Relaxed structures from a DFT study of a vacancy of P next to interstitial H in GaP (F-43m)

They can include metastable forms and reference structures, such as a clean host or a free molecule. Learned potentials proposed many of the starting structures, and made any amorphous part.

A periodic cell (Ga128HP127, charge +2), relaxed in r2SCAN:
256
Lattice="-10.9039 10.9039 10.9039 10.9039 -10.9039 10.9039 10.9039 10.9039 -10.9039" pbc="T T T"
P 9.54 9.542 -6.82
Ga 8.176 8.179 -5.465
Ga 10.898 10.905 -5.458
Ga 8.171 13.633 -5.455
Ga 5.45 16.353 -5.449
P 9.54 6.815 -4.099
P 6.812 9.543 -4.102
P 6.811 14.986 -4.082
Ga 8.192 5.425 -2.759
Ga 5.43 8.205 -2.752
Ga 10.931 8.164 -2.759
Ga 8.15 10.926 -2.752
Ga 16.356 2.726 -2.721
Ga 13.636 5.446 -2.734
Ga 2.73 10.912 -2.721
Ga 5.443 13.625 -2.721
P 1.362 1.363 -1.363
P 12.265 1.363 -1.363
P 17.717 1.367 -1.357
P 4.085 4.088 -1.366
P 9.54 4.083 -1.366
P 14.992 4.09 -1.363
P 6.776 6.797 -1.39
P 12.272 6.816 -1.366
P 9.558 9.579 -1.39
P 4.087 14.994 -1.364
P 1.362 17.718 -1.363
P 4.105 9.55 -1.346
P 6.805 12.251 -1.346
Ga 8.415 7.941 -0.262
Ga 0.001 0.002 0.005
Ga 16.355 0.001 0.004
Ga 2.725 2.721 0.001
Ga 8.185 2.705 -0.008
Ga 13.633 2.722 -0.004
Ga 5.46 5.411 0.009
Ga 10.929 5.426 -0.019
Ga 2.699 8.205 -0.022
Ga 5.495 10.86 0.044
Ga 2.73 13.625 -0.008
Ga 0.002 16.353 -0.001
H 6.435 9.922 0.983
P 4.061 6.797 1.325
P 1.361 -1.363 1.363
P 6.814 -1.363 1.363
P 12.265 -1.362 1.364
P 17.718 -1.362 1.363
P 4.085 1.358 1.362
P 9.543 1.357 1.363
P 14.991 1.365 1.364
P 1.352 4.082 1.355
P 6.813 4.062 1.362
P 12.27 4.085 1.369
P 9.549 6.806 1.391
P 1.349 9.543 1.361
P 4.105 12.25 1.354
P 1.369 14.986 1.36
P -1.361 17.716 1.362
Ga 5.45 -2.724 2.723
Ga 10.903 -2.722 2.727
Ga 16.354 -2.723 2.724
Ga 2.722 -0.004 2.727
Ga 8.178 -0.005 2.727
Ga 13.627 0.002 2.724
Ga 19.079 0.002 2.724
Ga -0.008 2.722 2.73
Ga 5.443 2.705 2.733
Ga 10.903 2.718 2.725
Ga 16.354 2.728 2.724
Ga 2.692 5.425 2.741
Ga 8.167 5.409 2.716
Ga 13.637 5.452 2.725
Ga -0.014 8.179 2.725
Ga 10.946 8.189 2.716
Ga 2.699 10.926 2.699
Ga -0.004 13.633 2.72
Ga 5.43 13.656 2.699
Ga 2.722 16.359 2.72
Ga -0.001 19.081 2.722
Ga 5.19 7.941 2.963
Ga 8.414 11.166 2.963
P 6.814 -4.084 4.089
P 12.266 -4.085 4.089
P 4.088 -1.362 4.088
P 9.543 -1.362 4.092
P 14.99 -1.361 4.086
P 1.36 1.363 4.088
P 6.814 1.357 4.091
P 12.266 1.363 4.09
P 17.717 1.366 4.086
P -1.367 4.089 4.089
P 4.085 4.083 4.088
P 9.541 4.087 4.09
P 14.992 4.089 4.09
P -4.091 6.812 4.092
P 1.353 6.815 4.089
P 6.842 6.806 4.098
P 12.268 6.814 4.09
P -1.368 9.542 4.089
P 9.549 9.514 4.098
P 4.061 9.579 4.107
P 1.358 12.27 4.088
P 6.776 12.294 4.107
P -1.364 14.993 4.086
P 4.085 14.997 4.088
P 1.362 17.72 4.086
Ga 5.451 -5.445 5.447
Ga 16.355 -5.447 5.445
Ga 2.729 -2.73 5.444
Ga 13.626 -2.719 5.449
Ga 16.348 0.008 5.441
Ga -0.007 10.905 5.447
Ga -2.722 13.626 5.444
Ga 2.724 13.632 5.446
Ga 0.005 16.351 5.442
Ga 10.908 -5.442 5.457
Ga 8.178 -2.722 5.451
Ga 5.45 -0.005 5.454
Ga 10.906 0.001 5.455
Ga 2.717 2.719 5.458
Ga 8.176 2.718 5.452
Ga 13.627 2.728 5.45
Ga -0.011 5.447 5.457
Ga 5.432 5.426 5.478
Ga 10.903 5.452 5.452
Ga -2.73 8.177 5.451
Ga 2.692 8.164 5.479
Ga 8.167 8.189 5.495
Ga -5.448 10.906 5.454
Ga 5.46 10.896 5.494
P 6.806 -6.805 6.822
P 12.267 -6.812 6.816
P 4.089 -4.087 6.813
P 9.54 -4.085 6.815
P 14.989 -4.088 6.811
P 1.369 -1.355 6.805
P 6.815 -1.362 6.814
P 12.273 -1.36 6.822
P -1.365 1.366 6.811
P 4.088 1.363 6.814
P 9.541 1.363 6.815
P 14.991 1.364 6.814
P 1.359 4.088 6.816
P 6.82 4.085 6.819
P 12.264 4.091 6.813
P -6.816 6.814 6.815
P -1.367 6.816 6.815
P 4.085 6.816 6.821
P 9.541 6.814 6.817
P -4.09 9.54 6.814
P 1.352 9.549 6.822
P 6.813 9.542 6.843
P 12.27 9.535 6.819
P -6.816 12.267 6.814
P -1.365 12.267 6.813
P 4.085 12.271 6.816
P -4.097 14.986 6.805
P 1.363 14.992 6.812
Ga 10.909 -8.169 8.185
Ga 8.181 -5.444 8.182
Ga 13.628 -5.445 8.176
Ga 5.455 -2.726 8.174
Ga 10.9 -2.719 8.175
Ga 2.731 -0.001 8.178
Ga 8.175 0.002 8.176
Ga -0.007 2.728 8.176
Ga 5.447 2.722 8.182
Ga 10.902 2.728 8.176
Ga 2.717 5.446 8.185
Ga -2.733 5.455 8.175
Ga 8.176 5.452 8.186
Ga 13.627 5.454 8.176
Ga -5.454 8.18 8.176
Ga -0.008 8.174 8.182
Ga 5.443 8.171 8.199
Ga 10.903 8.179 8.186
Ga -8.175 10.909 8.182
Ga -2.726 10.9 8.174
Ga 2.725 10.903 8.183
Ga 8.185 10.912 8.199
Ga -5.452 13.625 8.178
Ga 0.005 13.623 8.17
P 9.539 -6.813 9.542
P 6.814 -4.087 9.541
P 12.262 -4.088 9.538
P 4.094 -1.361 9.537
P 9.537 -1.361 9.539
P 1.363 1.367 9.538
P 6.815 1.365 9.54
P 12.265 1.364 9.54
P -1.365 4.093 9.538
P 4.088 4.09 9.541
P 9.541 4.089 9.541
P -4.091 6.818 9.539
P 1.36 6.817 9.542
P 6.814 6.813 9.547
P -6.817 9.54 9.54
P -1.365 9.542 9.541
P 4.085 9.543 9.546
P 9.543 9.541 9.547
P -4.091 12.262 9.537
Ga 8.178 -8.174 10.908
Ga 5.456 -5.454 10.902
Ga 10.897 -5.447 10.904
Ga 2.746 -2.733 10.896
Ga 8.176 -2.723 10.902
Ga 0.041 -0.008 10.913
Ga 5.455 0.001 10.903
Ga 10.892 0.008 10.897
Ga 2.731 2.726 10.905
Ga 8.175 2.728 10.903
Ga -2.754 2.752 10.882
Ga -5.46 5.463 10.897
Ga -0.006 5.459 10.904
Ga 5.45 5.45 10.909
Ga -8.181 8.18 10.903
Ga -2.729 8.18 10.902
Ga 2.722 8.178 10.908
Ga 8.178 8.177 10.909
Ga -5.453 10.9 10.903
Ga 0.001 10.899 10.902
P -1.346 1.39 12.229
P 9.539 -9.541 12.266
P 6.814 -6.814 12.268
P 4.094 -4.091 12.267
P 9.535 -4.088 12.266
P 1.39 -1.362 12.266
P 6.814 -1.362 12.267
P 4.094 1.367 12.266
P 9.537 1.366 12.266
P -4.092 4.103 12.265
P 1.369 4.099 12.259
P 6.815 4.09 12.267
P -6.818 6.818 12.266
P -1.364 6.82 12.266
P 4.088 6.817 12.266
Ga 8.174 -5.451 13.631
Ga 5.456 -2.727 13.631
Ga 2.746 0.009 13.637
Ga 8.176 0.002 13.627
Ga 5.455 2.73 13.631
Ga 0.027 2.759 13.644
Ga -2.728 5.465 13.629
Ga 2.729 5.46 13.634
Ga 8.178 5.453 13.626
P 4.094 -1.363 14.995
P 1.368 1.367 14.992
P 6.814 1.363 14.991
P -1.364 4.099 14.993
P 4.089 4.091 14.991
P 6.814 6.816 14.988
Ga 2.733 -2.725 16.356
Ga 0.025 0.02 16.382
Ga 2.733 2.735 16.362
Ga -2.712 2.759 16.383
P -1.364 1.367 17.725

A periodic cell (Ga128HP127), relaxed in r2SCAN:
256
Lattice="-10.9039 10.9039 10.9039 10.9039 -10.9039 10.9039 10.9039 10.9039 -10.9039" pbc="T T T"
Ga 8.225 10.91 -8.202
P 9.669 9.508 -6.944
P 6.843 12.259 -6.827
Ga 8.25 8.173 -5.525
Ga 5.472 10.901 -5.47
Ga 5.446 16.358 -5.443
P 9.555 6.81 -4.105
P 6.866 9.534 -4.141
P 6.811 14.991 -4.086
P 4.072 17.714 -4.072
Ga 5.484 8.185 -2.759
Ga 5.447 2.734 -2.722
Ga 16.374 2.719 -2.715
Ga 8.182 5.454 -2.734
Ga 13.631 5.455 -2.74
Ga 10.915 8.179 -2.741
Ga 8.196 10.901 -2.747
Ga 5.458 13.613 -2.733
P 6.785 1.355 -1.35
P 12.267 1.358 -1.353
P 4.111 4.147 -1.386
P 9.533 4.084 -1.363
P 14.997 4.092 -1.37
P 6.834 6.832 -1.374
P 12.265 6.81 -1.371
P 4.109 9.538 -1.384
P 9.555 9.543 -1.375
P 6.827 12.254 -1.374
P 4.089 14.963 -1.364
P 1.38 1.412 -1.334
P 17.746 1.365 -1.343
Ga 5.403 0.006 0.025
Ga 10.897 0.002 0.009
Ga 16.373 0.002 0.008
Ga 8.16 2.726 0.003
Ga 13.634 2.73 -0.001
Ga 2.758 2.799 -0.033
Ga 10.901 5.449 -0.003
Ga 0.002 5.475 0.003
Ga 5.467 5.484 -0.004
Ga 2.734 8.187 -0.009
Ga 8.194 8.186 -0.005
Ga 13.624 8.176 -0.005
Ga 5.465 10.894 -0.007
Ga 2.727 13.597 -0.001
Ga 8.187 13.617 -0.005
Ga 5.461 16.315 -0.005
Ga 2.634 18.883 0.092
Ga 0.365 0.087 0.366
P 4.059 1.412 1.345
P 6.788 -1.362 1.365
P 12.266 -1.365 1.363
P 17.744 -1.362 1.362
P -1.336 1.412 1.382
P 9.531 1.368 1.366
P 15.001 1.368 1.361
P 1.362 4.116 1.363
P 6.809 4.104 1.362
P 12.266 4.089 1.363
P 4.096 6.834 1.365
P 9.545 6.817 1.363
P 14.986 6.817 1.363
P 1.362 9.541 1.363
P 6.828 9.541 1.364
P 12.266 9.539 1.363
P 4.098 12.246 1.364
P 1.362 14.954 1.364
P 6.821 14.968 1.369
P 4.107 17.646 1.401
H 1.361 19.202 1.365
Ga 2.359 0.087 2.36
Ga 0.089 18.881 2.637
Ga 5.397 -2.696 2.733
Ga 8.159 0.002 2.718
Ga 13.634 0.002 2.717
Ga 5.431 2.743 2.72
Ga 10.898 2.73 2.728
Ga 16.372 2.726 2.724
Ga 13.63 5.449 2.729
Ga 2.722 5.475 2.723
Ga 8.178 5.459 2.73
Ga -0.011 8.187 2.736
Ga 5.463 8.185 2.735
Ga 10.907 8.176 2.732
Ga 2.737 10.891 2.738
Ga 8.194 10.896 2.733
Ga -0.003 13.597 2.728
Ga 5.468 13.597 2.734
Ga 2.745 16.276 2.747
Ga -0.035 2.799 2.76
P 3.889 -1.294 3.891
P 6.783 -4.077 4.077
P 9.526 -1.366 4.076
P 15.004 -1.361 4.074
P 1.343 1.411 4.061
P 6.786 1.365 4.07
P 12.264 1.358 4.08
P -1.387 4.147 4.113
P 4.086 4.114 4.087
P 9.534 4.092 4.096
P 14.998 4.085 4.09
P 1.363 6.834 4.098
P 6.826 6.826 4.102
P 12.266 6.81 4.098
P -1.385 9.538 4.111
P 4.115 9.545 4.116
P 9.553 9.538 4.103
P 1.363 12.246 4.1
P 6.836 12.251 4.106
P 4.109 14.943 4.11
P -1.366 14.962 4.091
P 1.399 17.645 4.109
P -4.074 17.714 4.074
Ga 5.336 -0.008 5.337
Ga 2.732 -2.696 5.398
Ga 8.153 -2.722 5.439
Ga 13.634 -2.718 5.435
Ga 0.024 0.006 5.404
Ga 10.896 -0.008 5.436
Ga -2.723 2.734 5.449
Ga 2.719 2.743 5.432
Ga 8.158 2.719 5.442
Ga 13.634 2.713 5.442
Ga -5.445 16.358 5.448
Ga 10.899 -5.445 5.451
Ga -0.005 5.484 5.469
Ga 5.453 5.464 5.454
Ga 10.9 5.456 5.467
Ga -2.761 8.185 5.486
Ga 2.734 8.185 5.465
Ga 8.19 8.182 5.477
Ga 13.616 8.179 5.468
Ga -5.472 10.901 5.474
Ga -0.009 10.894 5.467
Ga 5.496 10.893 5.497
Ga -2.735 13.612 5.46
Ga 2.733 13.597 5.469
Ga -0.007 16.314 5.463
Ga 5.451 16.351 5.452
P 6.743 -1.351 6.745
P 6.818 -6.814 6.819
P 12.267 -6.8 6.82
P 4.076 -4.077 6.784
P 9.527 -4.078 6.804
P 15.003 -4.072 6.795
P 1.363 -1.362 6.789
P 12.265 -1.363 6.801
P 9.524 1.347 6.794
P -1.352 1.355 6.786
P 4.068 1.365 6.787
P 15.003 1.35 6.802
P 1.361 4.104 6.811
P 6.81 4.09 6.812
P 12.26 4.065 6.808
P -1.376 6.832 6.835
P 4.101 6.826 6.827
P 9.552 6.827 6.847
P 1.363 9.54 6.83
P -6.829 12.259 6.844
P -1.376 12.254 6.829
P 4.104 12.251 6.837
P -4.088 14.991 6.813
P 1.368 14.968 6.823
P -4.143 9.534 6.868
P 6.884 9.553 6.886
Ga 8.132 -0.01 8.134
Ga 10.909 -8.16 8.198
Ga 8.175 -5.44 8.176
Ga 13.633 -5.42 8.162
Ga 5.437 -2.722 8.154
Ga 10.894 -2.719 8.166
Ga 2.717 0.002 8.16
Ga 13.636 -0.01 8.164
Ga 0.002 2.726 8.161
Ga 5.441 2.719 8.16
Ga 10.895 2.693 8.162
Ga 8.177 5.448 8.179
Ga 13.634 5.411 8.169
Ga -2.736 5.454 8.183
Ga 2.728 5.459 8.18
Ga -0.006 8.186 8.196
Ga 5.475 8.182 8.192
Ga 10.896 8.208 8.233
Ga -8.204 10.91 8.227
Ga -2.749 10.901 8.197
Ga 2.732 10.896 8.195
Ga -0.006 13.617 8.189
Ga -5.527 8.173 8.252
Ga 8.293 10.896 8.294
P 9.542 -6.79 9.543
P 6.802 -4.078 9.529
P 12.264 -4.07 9.533
P 4.075 -1.366 9.528
P 9.513 -1.359 9.515
P 6.792 1.347 9.525
P 12.265 1.342 9.531
P 1.364 1.368 9.532
P 9.519 4.04 9.521
P -1.365 4.085 9.535
P 4.095 4.092 9.536
P 12.229 6.742 9.523
P 1.362 6.817 9.547
P -4.107 6.81 9.557
P 6.845 6.827 9.554
P -1.376 9.543 9.557
P 4.101 9.538 9.554
P -6.945 9.508 9.671
P 9.739 9.61 9.74
Ga 8.197 -8.161 10.91
Ga 5.449 -5.445 10.901
Ga 8.165 -2.719 10.896
Ga 0.008 0.002 10.899
Ga 5.434 -0.008 10.898
Ga 10.891 -0.013 10.892
Ga 2.726 2.73 10.9
Ga 8.16 2.693 10.896
Ga -0.004 5.449 10.903
Ga 10.882 5.372 10.884
Ga 5.466 5.455 10.902
Ga -2.743 8.179 10.917
Ga 2.73 8.176 10.909
Ga 8.231 8.208 10.898
P 9.521 6.741 12.231
P 6.818 -6.8 12.268
P 9.531 -4.07 12.266
P 6.799 -1.364 12.266
P 9.53 1.342 12.266
P -1.355 1.358 12.269
P 4.079 1.358 12.266
P 1.362 4.089 12.267
P 6.806 4.064 12.262
P -1.372 6.81 12.267
P 4.096 6.81 12.268
Ga 8.16 -5.42 13.634
Ga 5.433 -2.718 13.636
Ga 2.716 0.002 13.636
Ga 8.163 -0.01 13.638
Ga -0.003 2.73 13.635
Ga 5.44 2.713 13.636
Ga 2.728 5.449 13.632
Ga 8.166 5.41 13.637
Ga -2.742 5.455 13.633
Ga -0.007 8.176 13.626
Ga 5.467 8.179 13.618
P 6.794 -4.072 15.005
P 4.073 -1.361 15.005
P 6.8 1.35 15.005
P 1.36 1.368 15.002
P -1.371 4.092 14.999
P 4.089 4.084 15
P 1.362 6.817 14.988
Ga 0.007 0.002 16.374
Ga -2.717 2.719 16.375
Ga 2.722 2.725 16.374
P 1.361 -1.362 17.746
P -1.344 1.365 17.747

A periodic cell (Ga128HP127, charge -1, net moment 1 μB), relaxed in r2SCAN:
256
Lattice="-10.9039 10.9039 10.9039 10.9039 -10.9039 10.9039 10.9039 10.9039 -10.9039" pbc="T T T"
Ga 8.219 10.905 -8.187
P 9.597 9.506 -6.871
P 6.834 12.263 -6.822
Ga 5.453 5.454 -5.454
Ga 8.212 8.175 -5.486
Ga 13.611 8.19 -5.518
Ga 5.465 10.905 -5.461
Ga 5.444 16.36 -5.443
P 9.544 6.805 -4.093
P 14.977 6.829 -4.122
P 6.837 9.537 -4.112
P 12.263 9.539 -4.113
P 4.094 12.262 -4.096
P 6.811 14.994 -4.085
P 4.08 17.715 -4.075
Ga 5.455 2.735 -2.729
Ga 16.378 2.716 -2.714
Ga 8.18 5.454 -2.728
Ga 13.634 5.454 -2.741
Ga 5.467 8.185 -2.741
Ga 10.91 8.178 -2.741
Ga 8.187 10.905 -2.74
Ga 5.451 13.626 -2.725
Ga 2.715 16.354 -2.704
P 6.813 1.369 -1.365
P 4.114 4.142 -1.388
P 9.541 4.087 -1.362
P 15 4.089 -1.368
P 6.828 6.83 -1.367
P 12.268 6.812 -1.371
P 4.099 9.542 -1.373
P 9.551 9.544 -1.372
P 6.822 12.262 -1.369
P 4.086 14.979 -1.36
P 1.401 1.392 -1.348
P 12.27 1.351 -1.348
P 17.748 1.358 -1.342
P 1.37 17.71 -1.327
Ga 10.898 -0.004 0.012
Ga 16.375 -0.003 0.011
Ga 8.172 2.73 0.001
Ga 13.635 2.728 0.001
Ga 2.765 2.783 -0.039
Ga 0.005 5.461 0.004
Ga 5.466 5.477 -0.001
Ga 10.906 5.452 -0.002
Ga 2.732 8.184 -0.006
Ga 8.191 8.186 -0.003
Ga 13.627 8.176 -0.005
Ga 5.46 10.901 -0.002
Ga 2.723 13.618 0.003
Ga 5.43 16.354 0.01
Ga 2.626 19.157 0.099
Ga 0.418 0.048 0.368
P 4.073 1.392 1.324
P 12.267 -1.368 1.367
P 17.743 -1.365 1.367
P -1.323 1.379 1.38
P 9.533 1.365 1.368
P 15.001 1.365 1.362
P 1.364 4.099 1.361
P 6.811 4.098 1.363
P 12.267 4.089 1.364
P 4.094 6.828 1.367
P 9.544 6.815 1.364
P 14.989 6.815 1.362
P 1.367 9.544 1.359
P 6.824 9.542 1.366
P 12.263 9.536 1.363
P 4.096 12.258 1.365
P 1.36 14.973 1.366
P 6.812 14.985 1.364
P 4.053 17.71 1.356
H 1.102 19.436 1.624
Ga 2.357 0.048 2.308
Ga 5.379 -2.71 2.713
Ga 8.155 -0.005 2.715
Ga 13.633 0.002 2.721
Ga 5.429 2.726 2.71
Ga 10.898 2.729 2.729
Ga 16.369 2.726 2.726
Ga 2.722 5.461 2.721
Ga 8.177 5.455 2.73
Ga 13.629 5.451 2.731
Ga 0.002 8.183 2.724
Ga 5.462 8.183 2.736
Ga 10.905 8.174 2.733
Ga 2.74 10.897 2.737
Ga 8.19 10.899 2.735
Ga -0.001 13.613 2.727
Ga 5.462 13.616 2.735
Ga 2.725 16.334 2.735
Ga 0.024 18.94 2.701
Ga -0.032 2.773 2.758
P 3.877 -1.308 3.882
P 1.346 1.379 4.048
P 6.78 -4.072 4.072
P 9.527 -1.365 4.08
P 15.001 -1.36 4.079
P 6.783 1.356 4.07
P 12.265 1.361 4.085
P -1.382 4.136 4.108
P 4.085 4.098 4.083
P 9.534 4.091 4.098
P 14.997 4.086 4.089
P 1.367 6.827 4.093
P 6.825 6.823 4.103
P 12.265 6.811 4.098
P -1.363 9.541 4.089
P 4.115 9.546 4.115
P 9.55 9.539 4.103
P 1.368 12.256 4.095
P 6.83 12.258 4.104
P -1.371 14.962 4.097
P 4.095 14.973 4.094
P 1.347 17.636 4.133
P -4.086 17.709 4.085
Ga 5.322 -0.022 5.326
Ga 8.15 -2.725 5.437
Ga 13.632 -2.718 5.439
Ga 0.008 0.001 5.411
Ga 10.895 -0.004 5.44
Ga 2.709 2.722 5.423
Ga 8.155 2.715 5.441
Ga 5.448 16.355 5.448
Ga 10.9 -5.449 5.453
Ga -2.726 2.735 5.452
Ga 13.629 2.724 5.451
Ga -0.002 5.475 5.465
Ga 5.45 5.454 5.45
Ga 10.9 5.456 5.471
Ga -2.73 8.185 5.455
Ga 2.736 8.182 5.461
Ga 8.193 8.179 5.48
Ga 13.62 8.178 5.471
Ga -5.458 10.901 5.458
Ga 0.002 10.898 5.458
Ga 5.498 10.895 5.498
Ga -2.731 13.611 5.457
Ga 2.737 13.613 5.461
Ga -0.007 16.303 5.483
P 6.742 -1.352 6.743
P 6.817 -6.814 6.817
P 12.267 -6.806 6.819
P 9.527 -4.081 6.805
P 14.997 -4.074 6.802
P 12.263 -1.362 6.805
P -1.356 1.359 6.795
P 4.068 1.358 6.785
P 9.526 1.354 6.799
P 1.363 4.095 6.807
P 6.812 4.09 6.813
P 12.266 4.081 6.818
P -1.37 6.827 6.828
P 4.102 6.822 6.824
P 9.558 6.832 6.85
P -4.093 9.539 6.819
P 1.366 9.54 6.825
P -6.813 12.273 6.816
P -1.363 12.256 6.823
P 4.105 12.257 6.831
P -4.085 14.994 6.81
P 1.368 14.958 6.837
P 6.886 9.552 6.888
Ga 8.131 -0.009 8.131
Ga 10.92 -8.178 8.2
Ga 8.179 -5.45 8.179
Ga 13.631 -5.427 8.164
Ga 5.438 -2.726 8.152
Ga 10.894 -2.721 8.168
Ga 2.715 -0.003 8.158
Ga 13.632 -0.003 8.17
Ga -0.001 2.726 8.165
Ga 5.44 2.716 8.156
Ga 10.895 2.712 8.168
Ga -2.735 5.456 8.186
Ga 2.728 5.453 8.175
Ga 8.182 5.451 8.181
Ga -5.466 8.185 8.192
Ga -0.004 8.184 8.191
Ga 5.478 8.178 8.192
Ga -8.163 10.914 8.199
Ga -2.732 10.901 8.184
Ga 2.735 10.897 8.191
Ga 0 13.61 8.195
Ga 10.917 8.194 8.251
Ga 8.303 10.882 8.308
P 9.546 -6.806 9.545
P 6.805 -4.082 9.528
P 12.263 -4.076 9.536
P 4.079 -1.366 9.527
P 9.514 -1.358 9.514
P 1.363 1.365 9.532
P 6.798 1.353 9.525
P 12.264 1.354 9.534
P -1.364 4.086 9.537
P 4.094 4.089 9.533
P 9.536 4.069 9.534
P -4.103 6.811 9.549
P 1.363 6.815 9.544
P 6.847 6.829 9.557
P -6.831 9.53 9.556
P -1.372 9.541 9.554
P 4.102 9.538 9.55
P 9.748 9.596 9.752
Ga 8.207 -8.182 10.921
Ga 5.454 -5.451 10.902
Ga 8.169 -2.722 10.894
Ga 0.004 0.002 10.9
Ga 5.439 -0.006 10.895
Ga 10.893 -0.007 10.89
Ga -2.725 2.724 10.904
Ga 2.725 2.728 10.898
Ga 8.169 2.709 10.892
Ga 10.895 5.43 10.905
Ga -0.005 5.451 10.904
Ga 5.466 5.454 10.899
Ga -2.746 8.178 10.913
Ga 2.731 8.176 10.906
Ga 8.244 8.19 10.922
Ga -5.473 10.914 10.888
P 6.823 -6.809 12.267
P 9.536 -4.077 12.263
P 6.805 -1.364 12.263
P -1.359 1.361 12.268
P 4.073 1.351 12.263
P 9.535 1.352 12.262
P 1.361 4.089 12.267
P 6.792 4.054 12.261
P 9.496 6.732 12.282
P -1.372 6.811 12.268
P 4.096 6.812 12.265
P -4.118 9.541 12.263
Ga 8.165 -5.429 13.632
Ga 5.439 -2.72 13.634
Ga 2.714 -0.004 13.635
Ga 8.172 -0.006 13.628
Ga -0.004 2.729 13.635
Ga 5.434 2.706 13.629
Ga 8.147 5.399 13.637
Ga -2.746 5.456 13.634
Ga 2.728 5.452 13.627
Ga -0.007 8.174 13.629
Ga 5.467 8.178 13.623
P 6.801 -4.076 14.999
P 4.076 -1.363 15.001
P 1.358 1.365 15.001
P 6.807 1.352 14.993
P -1.372 4.091 15
P 4.087 4.087 14.992
P 1.362 6.815 14.99
Ga 0.011 -0.005 16.378
Ga -2.715 2.715 16.379
Ga 2.725 2.73 16.362
P 1.367 -1.363 17.747
P -1.345 1.356 17.751
